Relaxed crystal structures

V4TcAs4 (I4/m), relaxed in r2SCAN:
{"group": "I4/m", "cell": {"a": 9.291, "c": 3.238}, "sites": [["V", "8h", 0.3059, 0.3758, 0], ["Tc", "2a", 0, 0, 0], ["As", "8h", 0.0573, 0.283, 0]]}

V5C4 (I4/m), relaxed in r2SCAN:
{"group": "I4/m", "cell": {"a": 6.53, "c": 4.138}, "sites": [["V", "8h", 0.3843, 0.183, 0], ["V", "2a", 0, 0, 0], ["C", "8h", 0.0998, 0.2967, 0]]}

V5N4 (I4/m), relaxed in r2SCAN:
{"group": "I4/m", "cell": {"a": 6.444, "c": 4.103}, "sites": [["V", "8h", 0.4026, 0.1947, 0], ["V", "2a", 0, 0, 0], ["N", "8h", 0.0999, 0.2963, 0]]}

TiV4C4 (I4/m), relaxed in PBEsol:
{"group": "I4/m", "cell": {"a": 6.602, "c": 4.085}, "sites": [["V", "8h", 0.3838, 0.1786, 0], ["Ti", "2a", 0, 0, 0], ["C", "8h", 0.1025, 0.3024, 0]]}

TiV4C4 (I4/m), relaxed in r2SCAN:
{"group": "I4/m", "cell": {"a": 6.655, "c": 4.112}, "sites": [["V", "8h", 0.3822, 0.177, 0], ["Ti", "2a", 0, 0, 0], ["C", "8h", 0.1022, 0.3018, 0]]}

ScV4C4 (I4/m), relaxed in PBEsol:
{"group": "I4/m", "cell": {"a": 6.754, "c": 4.067}, "sites": [["V", "8h", 0.382, 0.1725, 0], ["Sc", "2a", 0, 0, 0], ["C", "8h", 0.1068, 0.3103, 0]]}

ZrV4C4 (I4/m), relaxed in PBEsol:
{"group": "I4/m", "cell": {"a": 6.802, "c": 4.077}, "sites": [["V", "8h", 0.3827, 0.1721, 0], ["Zr", "2a", 0, 0, 0], ["C", "8h", 0.1068, 0.312, 0]]}

LiV4C4 (I4/m), relaxed in r2SCAN:
{"group": "I4/m", "cell": {"a": 6.735, "c": 4.033}, "sites": [["V", "8h", 0.3729, 0.1677, 0], ["Li", "2a", 0, 0, 0], ["C", "8h", 0.1096, 0.3061, 0]]}

MgV4C4 (I4/m), relaxed in PBEsol:
{"group": "I4/m", "cell": {"a": 6.71, "c": 4.041}, "sites": [["V", "8h", 0.3812, 0.1735, 0], ["Mg", "2a", 0, 0, 0], ["C", "8h", 0.1081, 0.31, 0]]}

NbV4C4 (I4/m), relaxed in PBEsol:
{"group": "I4/m", "cell": {"a": 6.667, "c": 4.09}, "sites": [["V", "8h", 0.3846, 0.179, 0], ["Nb", "2a", 0, 0, 0], ["C", "8h", 0.1041, 0.3062, 0]]}

NbV4C4 (I4/m), relaxed in r2SCAN:
{"group": "I4/m", "cell": {"a": 6.733, "c": 4.106}, "sites": [["V", "8h", 0.3821, 0.1767, 0], ["Nb", "2a", 0, 0, 0], ["C", "8h", 0.1038, 0.305, 0]]}
